Relaxed crystal structures

V12NiGa3 (Pmmm), relaxed in r2SCAN:
{"group": "Pmmm", "cell": {"a": 4.736, "b": 4.727, "c": 9.497}, "sites": [["V", "2m", 0, 0.255, 0], ["V", "2n", 0, 0.2461, 0.5], ["V", "2s", 0.5, 0, 0.1164], ["V", "2s", 0.5, 0, 0.3685], ["V", "4x", 0.2555, 0.5, 0.2461], ["Ni", "1f", 0.5, 0.5, 0], ["Ga", "1h", 0.5, 0.5, 0.5], ["Ga", "2q", 0, 0, 0.2497]]}

V5Au (Cmmm), relaxed in r2SCAN:
{"group": "Cmmm", "cell": {"a": 4.364, "b": 12.425, "c": 3.112}, "sites": [["V", "2a", 0, 0, 0], ["V", "4i", 0, 0.3208, 0], ["V", "4j", 0, 0.1663, 0.5], ["Au", "2c", 0.5, 0, 0.5]]}

V5Au (P-3c1), relaxed in r2SCAN:
{"group": "P-3c1", "cell": {"a": 6.826, "c": 8.322}, "sites": [["V", "2b", 0, 0, 0], ["V", "6f", 0.7628, 0, 0.25], ["V", "12g", 0.4049, 0.3274, 0.5769], ["Au", "4d", "1/3", "2/3", 0.172]]}

V3Ga (Fm-3m), no spin, relaxed in r2SCAN:
{"group": "Fm-3m", "cell": {"a": 5.992}, "sites": [["Ga", "4a", 0, 0, 0], ["V", "4b", 0.5, 0.5, 0.5], ["V", "8c", 0.25, 0.25, 0.25]]}
